Relaxed point defects in Al14Sb17 (R3m)

Each is one defect in a periodic cell, named by the atoms that it adds and removes. Nearby atoms may have rearranged, and its site needn't be the most stable one. Unless it was free, the lattice is the bulk crystal's, which may come from another functional.

One Al vacancy (Al27Sb34, charge -3), relaxed in r2SCAN+rVV10:
61
Lattice="-8.713 5.0305 7.0485 -8.713 -5.0305 -7.0485 0 -10.061 7.0485" pbc="T T T"
Sb -6.776 -6.128 -3.705
Sb -8.691 -2.882 -3.688
Sb -10.666 -6.127 -3.593
Al -8.704 -10.054 -3.5
Al -13.104 -2.471 -3.371
Sb -4.348 -2.497 -0.859
Sb -8.72 -10.07 -0.846
Sb -6.539 -6.288 -0.843
Sb -8.955 -2.66 -0.838
Sb -12.908 -2.65 -0.766
Sb -10.92 -5.886 -0.723
Al -8.86 -7.502 -0.092
Al -6.612 -3.677 -0.093
Al -8.687 -0.108 -0.062
Al -12.986 -7.47 -0.036
Sb -10.84 -3.823 2.315
Sb -10.944 -11.281 2.613
Sb -6.48 -11.263 2.572
Sb -8.707 -7.5 2.599
Sb -15.192 -3.86 2.565
Sb -6.569 -3.775 2.602
Sb -2.208 -3.834 2.589
Sb -12.956 -0.01 2.568
Sb -8.729 -0.001 2.629
Sb -4.437 0.058 2.625
Sb -13.089 -7.558 2.653
Sb -4.334 -7.566 2.658
Al -10.864 -8.766 3.542
Al -6.56 -8.77 3.532
Al -12.912 -4.996 3.482
Al -8.793 -4.975 3.515
Al -4.406 -5.032 3.53
Al -10.841 -1.436 3.488
Al -13.062 2.505 3.533
Al -6.573 -1.275 3.557
Al -15.243 -8.807 3.71
Al -2.173 -8.813 3.706
Al -8.714 2.494 3.678
Sb -13.053 -5.039 6.147
Sb -10.886 -8.844 6.198
Sb -6.544 -8.786 6.189
Sb -8.713 -5.026 6.183
Sb -4.353 -4.983 6.188
Sb -10.872 -1.243 6.163
Sb -6.53 -1.218 6.219
Sb -15.48 -8.967 6.345
Sb -1.937 -8.965 6.346
Sb -8.734 2.871 6.305
Al -13.168 -10.131 6.896
Al -15.219 -6.41 6.93
Al -10.776 1.324 6.944
Al -6.595 1.413 6.892
Al -4.284 -9.983 6.979
Al -2.212 -6.407 6.963
Al -13.026 -2.535 7.032
Al -10.883 -6.314 7.059
Al -6.528 -6.263 7.072
Al -8.702 -2.509 7.079
Sb -10.87 -6.283 9.725
Sb -6.558 -6.274 9.731
Sb -8.71 -2.539 9.747

One Sb vacancy (Al28Sb33, charge +1), relaxed in r2SCAN+rVV10:
61
Lattice="-8.713 5.0305 7.0485 -8.713 -5.0305 -7.0485 0 -10.061 7.0485" pbc="T T T"
Sb -10.66 -6.034 -3.75
Sb -8.773 -2.929 -3.771
Sb -6.802 -6.114 -3.725
Al -8.711 -9.983 -3.542
Sb -13.2 -2.447 -1.191
Sb -8.659 -10.082 -0.9
Sb -10.929 -6.287 -0.904
Sb -6.484 -6.323 -0.882
Sb -4.341 -2.557 -0.899
Sb -8.736 -2.505 -0.928
Al -11.008 -3.707 -0.163
Al -8.712 -7.568 -0.06
Al -6.535 -3.779 -0.054
Sb -10.985 -11.274 2.538
Sb -15.178 -3.827 2.541
Sb -4.502 0.056 2.547
Sb -6.542 -11.253 2.6
Sb -13.045 -7.577 2.629
Sb -8.715 -7.516 2.612
Sb -10.839 -3.804 2.568
Sb -6.56 -3.8 2.619
Sb -2.241 -3.794 2.603
Sb -12.984 -0.009 2.553
Sb -8.71 -0.036 2.631
Sb -4.308 -7.591 2.677
Al -4.391 -12.586 3.506
Al -10.849 -8.808 3.541
Al -12.992 -5.031 3.516
Al -10.873 -1.331 3.542
Al -6.551 -8.738 3.56
Al -8.664 -5.062 3.644
Al -4.421 -5.073 3.558
Al -6.557 -1.31 3.553
Al -2.158 -8.811 3.789
Al -15.251 -8.248 3.934
Al -9.098 2.274 3.863
Sb -10.895 -8.797 6.184
Sb -6.509 -8.775 6.22
Sb -12.994 -5.056 6.169
Sb -4.344 -5.106 6.222
Sb -10.833 -1.284 6.197
Sb -6.553 -1.255 6.2
Sb -15.528 -8.995 6.396
Sb -1.92 -9.004 6.406
Sb -8.481 -5.162 6.387
Sb -8.702 2.908 6.354
Al -4.286 -10.058 6.925
Al -13.145 -10.035 6.905
Al -2.127 -6.411 6.915
Al -10.778 1.296 6.944
Al -6.626 1.328 6.89
Al -8.701 -10.027 7.005
Al -15.187 -6.393 6.956
Al -4.404 -2.575 7.001
Al -10.797 -6.288 7.066
Al -12.992 -2.558 7.058
Al -8.676 -2.596 7.086
Al -6.252 -6.466 7.596
Sb -10.896 -6.245 9.725
Sb -8.761 -2.484 9.753
Al -4.722 -7.342 10.103

One Sb vacancy (Al28Sb33, charge -1), relaxed in r2SCAN+rVV10:
61
Lattice="-8.713 5.0305 7.0485 -8.713 -5.0305 -7.0485 0 -10.061 7.0485" pbc="T T T"
Sb -8.659 -2.914 -3.75
Sb -10.547 -6.157 -3.729
Al -13.066 -2.517 -3.479
Sb -6.463 -6.37 -1.2
Sb -8.69 -10.125 -0.898
Sb -10.894 -6.317 -0.879
Sb -8.683 -2.518 -0.896
Sb -4.331 -2.541 -0.893
Sb -13.133 -2.491 -0.809
Al -8.623 -7.583 -0.14
Al -6.484 -3.898 -0.117
Al -10.914 -3.754 -0.045
Al -15.395 -3.658 0.113
Sb -10.898 -11.288 2.612
Sb -6.45 -11.258 2.604
Sb -4.338 -7.565 2.612
Sb -8.7 -7.521 2.573
Sb -2.182 -3.894 2.607
Sb -6.547 -3.791 2.579
Sb -10.916 -3.748 2.624
Sb -4.396 -0.006 2.621
Sb -13.106 -7.514 2.674
Sb -8.737 0.026 2.67
Sb -15.296 -3.375 2.846
Sb -13.326 -0.059 2.768
Al -10.887 -8.754 3.512
Al -6.541 -8.765 3.521
Al -4.4 -5.055 3.529
Al -17.296 -5.018 3.468
Al -8.731 -5.015 3.49
Al -13.201 -4.934 3.457
Al -11.008 -1.193 3.483
Al -13.006 2.46 3.491
Al -6.582 -1.292 3.551
Al -15.246 -8.799 3.721
Al -8.699 2.511 3.723
Sb -13.024 -5.051 6.137
Sb -1.959 -8.978 6.205
Sb -10.925 -8.842 6.187
Sb -6.506 -8.797 6.185
Sb -4.337 -5.061 6.189
Sb -8.681 -5.042 6.152
Sb -10.853 -1.271 6.161
Sb -6.536 -1.172 6.213
Sb -15.514 -8.933 6.373
Sb -8.764 2.885 6.368
Al -4.26 -10.065 6.969
Al -8.7 -10.037 7.041
Al -15.193 -6.382 6.96
Al -2.155 -6.433 6.955
Al -10.854 -6.312 7.031
Al -13.059 -2.527 6.966
Al -8.675 -2.528 7.047
Al -10.784 1.284 6.962
Al -13.187 -10.012 7.11
Al -6.524 -6.29 7.091
Al -4.412 -2.537 7.053
Sb -10.83 -6.297 9.691
Sb -8.682 -2.537 9.707
Sb -6.538 -6.274 9.76
Al -10.856 -3.791 10.612

One Sb vacancy (Al28Sb33, charge -3), relaxed in r2SCAN+rVV10:
61
Lattice="-8.713 5.0305 7.0485 -8.713 -5.0305 -7.0485 0 -10.061 7.0485" pbc="T T T"
Sb -10.547 -6.152 -3.716
Sb -8.66 -2.931 -3.74
Al -13.055 -2.516 -3.489
Sb -6.585 -6.32 -1.22
Sb -8.705 -10.113 -0.879
Sb -10.894 -6.32 -0.861
Sb -4.348 -2.555 -0.897
Sb -8.673 -2.513 -0.88
Sb -13.105 -2.479 -0.847
Al -8.607 -7.559 -0.063
Al -4.47 -7.482 -0.072
Al -6.495 -3.938 -0.071
Al -10.916 -3.746 -0.048
Al -15.358 -3.691 0.079
Sb -10.892 -11.286 2.607
Sb -6.442 -11.285 2.595
Sb -4.327 -7.577 2.619
Sb -8.711 -7.531 2.61
Sb -2.173 -3.893 2.599
Sb -6.546 -3.775 2.608
Sb -10.9 -3.747 2.626
Sb -4.405 -0.015 2.618
Sb -13.084 -7.516 2.661
Sb -15.256 -3.462 2.73
Sb -13.3 -0.119 2.659
Sb -8.723 0.023 2.664
Al -10.884 -8.759 3.526
Al -6.536 -8.779 3.526
Al -4.397 -5.063 3.529
Al -17.275 -5.002 3.493
Al -8.728 -5.016 3.508
Al -13.179 -4.943 3.463
Al -11.001 -1.176 3.463
Al -13.003 2.378 3.467
Al -6.582 -1.292 3.567
Al -15.233 -8.791 3.687
Al -2.164 -8.818 3.677
Al -8.698 2.522 3.686
Sb -13.059 -5.002 6.148
Sb -10.872 -8.784 6.173
Sb -6.506 -8.804 6.186
Sb -8.7 -5.011 6.172
Sb -4.339 -5.049 6.189
Sb -10.92 -1.258 6.153
Sb -6.562 -1.197 6.218
Sb -15.436 -8.97 6.32
Sb -1.93 -9.004 6.321
Sb -8.703 2.831 6.313
Al -15.203 -6.413 6.939
Al -2.169 -6.445 6.95
Al -10.772 1.304 6.943
Al -4.264 -10.059 6.96
Al -8.698 -10.031 7.046
Al -4.418 -2.531 7.045
Al -13.101 -9.968 7.08
Al -10.887 -6.259 7.059
Al -6.533 -6.284 7.072
Al -8.737 -2.497 7.076
Sb -10.855 -6.279 9.721
Sb -6.53 -6.272 9.731
Sb -8.71 -2.533 9.742

One Sb vacancy (Al28Sb33, charge -2, atomic moments summing to 0.5 μB), relaxed in r2SCAN+rVV10:
61
Lattice="-8.713 5.0305 7.0485 -8.713 -5.0305 -7.0485 0 -10.061 7.0485" pbc="T T T"
Sb -10.547 -6.156 -3.726
Sb -8.66 -2.923 -3.748
Al -13.062 -2.515 -3.482
Sb -6.522 -6.331 -1.182
Sb -8.7 -10.131 -0.892
Sb -10.901 -6.317 -0.875
Sb -8.68 -2.512 -0.892
Sb -4.333 -2.539 -0.891
Sb -13.118 -2.489 -0.828
Al -8.631 -7.583 -0.114
Al -6.487 -3.895 -0.092
Al -10.915 -3.75 -0.047
Al -15.378 -3.678 0.096
Sb -10.896 -11.289 2.608
Sb -6.448 -11.27 2.6
Sb -4.336 -7.569 2.612
Sb -8.704 -7.525 2.583
Sb -2.178 -3.895 2.602
Sb -10.908 -3.751 2.624
Sb -6.545 -3.781 2.595
Sb -4.401 -0.009 2.617
Sb -13.095 -7.518 2.668
Sb -13.292 -0.079 2.72
Sb -8.727 0.028 2.664
Sb -15.275 -3.433 2.776
Al -10.887 -8.759 3.518
Al -6.54 -8.77 3.524
Al -4.399 -5.059 3.529
Al -17.287 -5.016 3.48
Al -8.729 -5.016 3.497
Al -13.189 -4.944 3.461
Al -10.99 -1.193 3.48
Al -13.004 2.434 3.486
Al -2.161 -8.814 3.63
Al -6.58 -1.289 3.559
Al -15.241 -8.796 3.706
Al -8.698 2.52 3.704
Sb -13.043 -5.031 6.14
Sb -10.902 -8.815 6.184
Sb -6.509 -8.799 6.185
Sb -4.339 -5.053 6.187
Sb -8.692 -5.028 6.16
Sb -10.883 -1.261 6.16
Sb -6.549 -1.187 6.215
Sb -15.481 -8.958 6.349
Sb -1.94 -8.994 6.27
Sb -8.724 2.854 6.337
Al -4.263 -10.051 6.963
Al -8.701 -10.032 7.042
Al -15.197 -6.404 6.951
Al -2.169 -6.444 6.951
Al -10.872 -6.285 7.047
Al -13.111 -2.496 6.97
Al -10.773 1.298 6.953
Al -13.154 -9.995 7.089
Al -6.529 -6.286 7.079
Al -8.705 -2.514 7.063
Al -4.418 -2.536 7.05
Sb -10.84 -6.282 9.707
Sb -6.534 -6.272 9.742
Sb -8.699 -2.54 9.726

One interstitial Al atom (Al29Sb34, charge +1), relaxed in r2SCAN+rVV10:
63
Lattice="-8.713 5.0305 7.0485 -8.713 -5.0305 -7.0485 0 -10.061 7.0485" pbc="T T T"
Sb -8.711 -3.401 -4.22
Sb -10.642 -6.096 -3.678
Sb -6.78 -6.096 -3.68
Al -8.711 -10.038 -3.497
Sb -8.711 -2.357 -1.033
Sb -8.712 -10.032 -0.86
Sb -10.893 -6.18 -0.84
Sb -6.529 -6.181 -0.841
Sb -13.055 -2.467 -0.846
Sb -4.367 -2.466 -0.845
Al -13.086 -7.483 -0.016
Al -8.711 -7.512 -0.041
Al -4.337 -7.483 -0.015
Al -15.278 -3.66 0.001
Al -2.144 -3.66 -0.001
Al -10.784 -3.6 -0.013
Al -6.638 -3.601 -0.014
Al -8.711 0.01 0.108
Al -8.709 -14.718 0.269
Sb -10.822 -11.395 2.59
Sb -6.602 -11.395 2.589
Sb -12.999 -7.576 2.637
Sb -4.425 -7.576 2.639
Sb -8.712 -7.51 2.626
Sb -10.858 -3.739 2.643
Sb -6.565 -3.738 2.642
Sb -12.981 0.055 2.636
Sb -4.441 0.055 2.635
Sb -15.181 -3.84 2.661
Sb -2.241 -3.841 2.66
Sb -8.711 0.115 2.764
Al -10.808 -8.864 3.548
Al -6.616 -8.865 3.548
Al -15.219 -8.772 3.506
Al -2.205 -8.772 3.507
Al -13.037 -12.522 3.552
Al -4.387 -12.522 3.552
Al -12.966 -5.056 3.556
Al -4.457 -5.055 3.555
Al -8.711 -5.009 3.554
Al -10.841 -1.25 3.583
Al -6.581 -1.25 3.583
Al -8.712 2.621 3.711
Sb -15.229 -8.74 6.142
Sb -2.19 -8.741 6.143
Sb -10.851 -8.768 6.207
Sb -6.571 -8.768 6.207
Sb -13.025 -4.964 6.192
Sb -8.711 -4.991 6.207
Sb -4.398 -4.964 6.192
Sb -10.874 -1.172 6.227
Sb -6.549 -1.172 6.227
Sb -8.711 2.812 6.389
Al -13.067 -9.995 7.006
Al -4.355 -9.994 7.006
Al -15.2 -6.238 7
Al -2.224 -6.239 7.001
Al -10.876 -6.259 7.084
Al -6.546 -6.26 7.084
Al -8.712 -2.474 7.069
Sb -10.887 -6.272 9.742
Sb -6.536 -6.271 9.741
Sb -8.712 -2.496 9.714

One interstitial Al atom (Al29Sb34, charge +3), relaxed in r2SCAN+rVV10:
63
Lattice="-8.713 5.0305 7.0485 -8.713 -5.0305 -7.0485 0 -10.061 7.0485" pbc="T T T"
Sb -10.621 -6.114 -3.77
Sb -6.807 -6.117 -3.77
Sb -8.717 -2.915 -3.76
Sb -8.716 -10.051 -0.912
Sb -10.914 -6.285 -0.928
Sb -6.516 -6.286 -0.928
Sb -13.079 -2.508 -0.911
Sb -8.716 -2.493 -0.933
Sb -4.35 -2.508 -0.912
Al -8.715 -7.542 -0.082
Al -10.902 -3.755 -0.077
Al -6.527 -3.755 -0.079
Al -10.883 -11.28 -0.027
Al -6.547 -11.277 -0.027
Sb -10.91 -11.244 2.627
Sb -6.523 -11.244 2.627
Sb -13.07 -7.558 2.604
Sb -4.362 -7.558 2.605
Sb -8.716 -7.497 2.576
Sb -15.202 -3.849 2.611
Sb -10.879 -3.779 2.58
Sb -6.553 -3.779 2.578
Sb -2.23 -3.847 2.613
Sb -12.99 0.025 2.609
Sb -8.716 -0.018 2.591
Sb -4.442 0.023 2.613
Al -4.366 -12.55 3.498
Al -10.861 -8.734 3.523
Al -6.572 -8.734 3.523
Al -13.007 -5.055 3.518
Al -4.425 -5.055 3.519
Al -8.716 -5.011 3.493
Al -10.854 -1.297 3.513
Al -6.579 -1.298 3.514
Al -8.716 2.49 3.499
Sb -8.715 -5.033 6.144
Sb -15.223 -8.775 6.211
Sb -10.891 -8.771 6.163
Sb -6.533 -8.771 6.162
Sb -2.202 -8.779 6.211
Sb -4.372 -5.051 6.16
Sb -13.058 -5.048 6.16
Sb -10.873 -1.276 6.156
Sb -6.555 -1.279 6.157
Sb -8.714 2.454 6.177
Al -13.044 -10.07 7.002
Al -4.382 -10.071 7.006
Al -8.712 -10.018 6.984
Al -13.034 -2.541 6.988
Al -8.715 -2.54 7.045
Al -4.394 -2.544 6.988
Al -10.919 1.237 7.005
Al -6.51 1.235 7.004
Al -10.878 -6.27 7.052
Al -6.553 -6.271 7.053
Sb -10.885 -6.286 9.702
Sb -6.548 -6.285 9.703
Sb -8.715 -2.52 9.697
Al -4.354 -7.52 10.548
Al -8.716 0.002 10.547
Al -10.891 -3.773 10.568
Al -6.54 -3.772 10.568
Al -8.71 -5.058 13.752

One interstitial Al atom (Al29Sb34, charge -1), relaxed in r2SCAN+rVV10:
63
Lattice="-8.713 5.0305 7.0485 -8.713 -5.0305 -7.0485 0 -10.061 7.0485" pbc="T T T"
Sb -8.711 -3.353 -4.254
Sb -10.214 -6.195 -3.572
Sb -7.212 -6.197 -3.572
Sb -8.712 -2.358 -1.022
Sb -8.712 -10.041 -0.857
Sb -13.06 -2.455 -0.877
Sb -4.363 -2.455 -0.877
Sb -10.855 -6.185 -0.814
Sb -6.568 -6.185 -0.814
Al -8.711 -7.525 0.002
Al -15.268 -3.643 0.017
Al -10.803 -3.597 -0.009
Al -6.622 -3.597 -0.008
Al -2.155 -3.642 0.017
Al -8.711 0.041 0.065
Al -8.709 -14.694 0.259
Sb -10.892 -11.407 2.598
Sb -6.53 -11.408 2.599
Sb -13.009 -7.518 2.616
Sb -4.415 -7.517 2.615
Sb -8.711 -7.553 2.658
Sb -15.221 -3.839 2.678
Sb -2.201 -3.839 2.678
Sb -10.836 -3.699 2.655
Sb -6.586 -3.699 2.655
Sb -13.064 -0.089 2.684
Sb -4.361 -0.089 2.683
Sb -8.711 0.156 2.719
Al -10.847 -8.864 3.533
Al -6.575 -8.865 3.533
Al -15.193 -8.771 3.51
Al -2.23 -8.771 3.51
Al -12.966 -4.988 3.547
Al -8.711 -5.022 3.533
Al -4.455 -4.988 3.548
Al -10.836 -1.158 3.523
Al -6.587 -1.158 3.522
Al -13.05 2.43 3.506
Al -4.372 2.43 3.506
Sb -10.872 -8.755 6.183
Sb -6.549 -8.755 6.183
Sb -2.225 -8.752 6.151
Sb -15.194 -8.749 6.151
Sb -8.712 -4.973 6.192
Sb -13.025 -4.943 6.19
Sb -4.398 -4.945 6.192
Sb -10.852 -1.143 6.191
Sb -6.568 -1.144 6.19
Sb -8.711 2.821 6.381
Al -15.197 -6.242 7.007
Al -2.226 -6.244 7.007
Al -13.035 -2.413 6.998
Al -4.386 -2.414 6.999
Al -13.03 -10.005 7.095
Al -4.39 -10.005 7.095
Al -10.873 -6.249 7.078
Al -6.551 -6.25 7.079
Al -8.711 -2.455 7.064
Sb -10.909 -6.262 9.738
Sb -6.514 -6.262 9.739
Sb -8.712 -2.549 9.716
Al -8.712 -0.039 10.588
Al -8.712 -7.41 10.736

One interstitial Al atom (Al29Sb34, charge -3), relaxed in r2SCAN+rVV10:
63
Lattice="-8.713 5.0305 7.0485 -8.713 -5.0305 -7.0485 0 -10.061 7.0485" pbc="T T T"
Al -8.896 -4.86 -6.599
Sb -9.871 -5.946 -4.117
Sb -7.006 -6.018 -3.609
Al -8.726 -10.01 -3.501
Sb -10.961 -6.291 -1.002
Sb -8.76 -2.476 -1.036
Sb -13.044 -2.522 -0.857
Sb -4.381 -2.487 -0.865
Sb -8.726 -10.031 -0.837
Sb -6.608 -6.234 -0.741
Al -8.843 -7.48 0.006
Al -4.385 -7.481 0.02
Al -10.821 -3.815 -0.026
Al -6.645 -3.641 0.007
Al -13.047 -7.422 0.108
Al -8.74 -0.085 0.068
Sb -8.718 -13.11 2.606
Sb -10.96 -11.311 2.599
Sb -6.451 -11.297 2.594
Sb -10.842 -3.755 2.638
Sb -2.134 -3.669 2.606
Sb -12.899 -0.035 2.633
Sb -8.706 -7.54 2.665
Sb -4.366 -7.427 2.686
Sb -15.246 -3.732 2.663
Sb -6.583 -3.665 2.673
Sb -4.252 -0.117 2.682
Sb -8.689 0.081 2.712
Sb -13.091 -7.526 2.76
Al -4.377 -4.838 3.54
Al -10.788 -1.251 3.542
Al -4.373 2.392 3.519
Al -13.025 2.463 3.523
Al -15.242 -8.817 3.648
Al -10.862 -8.794 3.58
Al -6.541 -8.781 3.564
Al -2.206 -8.733 3.561
Al -8.698 -5.016 3.554
Al -13.017 -4.948 3.552
Al -6.508 -1.122 3.563
Sb -10.867 -8.787 6.221
Sb -6.602 -8.797 6.213
Sb -2.245 -8.77 6.193
Sb -13.078 -4.972 6.194
Sb -8.723 -4.994 6.218
Sb -4.409 -4.905 6.191
Sb -10.894 -1.23 6.199
Sb -6.547 -1.186 6.245
Sb -8.732 2.741 6.219
Sb -15.325 -8.88 6.294
Al -13.046 -10.05 7.048
Al -15.245 -6.31 7.003
Al -2.251 -6.24 6.997
Al -10.855 1.318 7.001
Al -6.592 1.37 7.034
Al -4.417 -10.018 7.103
Al -10.91 -6.261 7.073
Al -6.534 -6.264 7.062
Al -8.711 -2.472 7.103
Sb -6.499 -6.27 9.722
Sb -10.897 -6.221 9.73
Sb -8.692 -2.496 9.768
Al -8.705 -7.463 10.62

One interstitial Sb atom (Al28Sb35, charge +1), relaxed in r2SCAN+rVV10:
63
Lattice="-8.713 5.0305 7.0485 -8.713 -5.0305 -7.0485 0 -10.061 7.0485" pbc="T T T"
Sb -8.711 -4.908 -6.694
Sb -8.711 -2.91 -3.716
Sb -10.209 -6.171 -3.535
Sb -7.21 -6.171 -3.536
Sb -8.712 -10.038 -0.865
Sb -13.068 -2.463 -0.901
Sb -4.355 -2.464 -0.9
Sb -8.711 -2.431 -0.869
Sb -10.863 -6.254 -0.798
Sb -6.56 -6.256 -0.797
Al -10.895 -11.264 0.01
Al -6.528 -11.263 0.009
Al -8.712 -7.544 0.038
Al -15.225 -3.702 0.012
Al -10.901 -3.703 -0.009
Al -6.521 -3.704 -0.008
Al -2.198 -3.703 0.012
Al -13.011 0.009 0.087
Al -4.412 0.008 0.088
Sb -13.068 -7.47 2.618
Sb -4.354 -7.47 2.619
Sb -10.849 -3.698 2.646
Sb -6.574 -3.698 2.647
Sb -8.712 0.074 2.599
Sb -10.967 -11.281 2.666
Sb -6.455 -11.281 2.665
Sb -8.712 -7.527 2.677
Sb -15.249 -3.793 2.672
Sb -2.173 -3.792 2.673
Sb -13.08 -0.095 2.704
Sb -4.341 -0.096 2.705
Al -15.226 -8.772 3.485
Al -2.197 -8.772 3.487
Al -10.898 -8.745 3.533
Al -6.526 -8.744 3.533
Al -13.006 -4.951 3.537
Al -8.711 -5 3.512
Al -4.417 -4.95 3.537
Al -10.845 -1.161 3.486
Al -6.578 -1.161 3.487
Al -13.024 2.421 3.494
Al -4.4 2.421 3.493
Sb -15.146 -8.744 6.148
Sb -2.276 -8.745 6.15
Sb -10.843 -1.182 6.149
Sb -6.579 -1.181 6.15
Sb -8.711 2.555 6.14
Sb -10.925 -8.727 6.167
Sb -6.497 -8.727 6.167
Sb -13.061 -4.971 6.184
Sb -8.712 -4.974 6.163
Sb -4.362 -4.971 6.185
Al -8.711 -9.933 6.989
Al -10.88 -6.222 7.048
Al -6.543 -6.222 7.048
Al -13.012 -2.444 7.005
Al -4.41 -2.444 7.004
Al -8.711 -2.472 7.053
Sb -10.924 -6.248 9.694
Sb -6.5 -6.249 9.694
Sb -8.712 -2.522 9.704
Al -8.712 -7.463 10.512
Al -8.712 -0.023 10.581

One interstitial Sb atom (Al28Sb35, charge +3), loosely relaxed in r2SCAN+rVV10:
63
Lattice="-8.713 5.0305 7.0485 -8.713 -5.0305 -7.0485 0 -10.061 7.0485" pbc="T T T"
Sb -8.71 -4.98 -6.71
Sb -10.621 -6.08 -3.652
Sb -8.712 -2.944 -3.712
Sb -6.802 -6.08 -3.65
Al -8.711 -10.023 -3.507
Sb -8.712 -10.017 -0.868
Sb -13.077 -2.468 -0.869
Sb -4.345 -2.469 -0.869
Sb -8.712 -2.442 -0.875
Sb -10.907 -6.241 -0.833
Sb -6.514 -6.242 -0.83
Al -10.877 -11.262 0.008
Al -6.547 -11.262 0.009
Al -8.711 -7.514 -0.012
Al -15.24 -3.729 -0.01
Al -10.897 -3.701 -0.012
Al -6.527 -3.701 -0.013
Al -2.181 -3.729 -0.009
Sb -13.06 -7.529 2.643
Sb -8.712 -7.478 2.64
Sb -4.362 -7.529 2.645
Sb -15.209 -3.798 2.649
Sb -10.88 -3.742 2.639
Sb -6.544 -3.742 2.638
Sb -8.712 0.017 2.635
Sb -13.005 0.059 2.646
Sb -4.418 0.058 2.647
Sb -10.89 -11.247 2.661
Sb -6.534 -11.246 2.661
Sb -2.213 -3.799 2.65
Al -13.061 -12.519 3.539
Al -4.363 -12.518 3.539
Al -8.712 -4.98 3.533
Al -6.562 -1.253 3.55
Al -10.86 -8.729 3.558
Al -6.563 -8.727 3.558
Al -13.015 -5.022 3.551
Al -4.409 -5.021 3.551
Al -10.861 -1.253 3.551
Sb -8.711 2.536 6.135
Sb -15.232 -8.739 6.154
Sb -10.903 -8.74 6.199
Sb -6.515 -8.74 6.199
Sb -2.19 -8.739 6.155
Sb -13.07 -5.004 6.192
Sb -8.712 -4.996 6.18
Sb -4.354 -5.004 6.192
Sb -10.875 -1.224 6.193
Sb -6.546 -1.224 6.192
Al -13.073 -10.028 7.038
Al -8.709 -9.97 7.023
Al -4.348 -10.029 7.038
Al -13.034 -2.498 7.042
Al -4.387 -2.497 7.04
Al -10.887 -6.232 7.062
Al -6.537 -6.232 7.063
Al -8.71 -2.493 7.053
Sb -10.896 -6.252 9.707
Sb -6.527 -6.252 9.707
Sb -8.711 -2.469 9.697
Al -8.712 -7.507 10.525
Al -10.877 -3.738 10.542
Al -6.545 -3.738 10.542

One interstitial Sb atom (Al28Sb35, charge -1), loosely relaxed in r2SCAN+rVV10:
63
Lattice="-8.713 5.0305 7.0485 -8.713 -5.0305 -7.0485 0 -10.061 7.0485" pbc="T T T"
Sb -8.88 -4.973 -6.552
Sb -10.002 -6.043 -3.966
Sb -8.641 -2.862 -3.742
Sb -7.054 -6.072 -3.639
Sb -10.869 -6.34 -1.009
Sb -8.632 -10.073 -0.888
Sb -12.983 -2.492 -0.926
Sb -8.693 -2.486 -0.865
Sb -4.294 -2.498 -0.938
Sb -6.553 -6.285 -0.835
Al -10.851 -11.28 -0.051
Al -10.861 -3.87 -0.065
Al -8.754 -7.542 -0.018
Al -13.016 -7.429 0.004
Al -15.189 -3.671 -0.034
Al -6.474 -3.732 -0.045
Al -4.39 -0.012 0.04
Sb -10.922 -11.27 2.611
Sb -6.348 -11.277 2.559
Sb -12.996 -7.457 2.634
Sb -8.624 -7.541 2.623
Sb -4.271 -7.421 2.604
Sb -15.179 -3.743 2.637
Sb -10.77 -3.719 2.589
Sb -6.503 -3.685 2.621
Sb -2.089 -3.731 2.607
Sb -12.912 -0.075 2.606
Sb -8.621 0.098 2.603
Sb -4.239 -0.109 2.654
Al -12.943 2.433 3.449
Al -15.107 -8.765 3.519
Al -6.428 -8.757 3.477
Al -10.821 -8.737 3.505
Al -17.363 -5.02 3.5
Al -8.636 -5.014 3.481
Al -12.94 -4.925 3.518
Al -4.318 -4.882 3.534
Al -10.733 -1.196 3.46
Al -6.483 -1.142 3.492
Al -4.338 2.407 3.461
Sb -15.112 -8.861 6.112
Sb -6.473 -8.767 6.117
Sb -2.293 -8.768 6.133
Sb -10.815 -8.74 6.14
Sb -8.636 -4.981 6.142
Sb -10.805 -1.219 6.121
Sb -8.668 2.625 6.133
Sb -13.006 -4.972 6.165
Sb -4.314 -4.934 6.18
Sb -6.505 -1.18 6.161
Al -15.149 -6.35 6.946
Al -12.936 -10.037 7.023
Al -8.652 -9.981 6.99
Al -6.464 -6.255 7.009
Al -10.819 -6.229 7.014
Al -8.646 -2.473 7.045
Al -12.997 -2.445 6.985
Al -10.819 1.297 7.002
Sb -10.839 -6.225 9.666
Sb -6.424 -6.236 9.654
Sb -8.61 -2.516 9.704
Al -8.627 -7.423 10.514
Al -10.831 -3.715 10.531
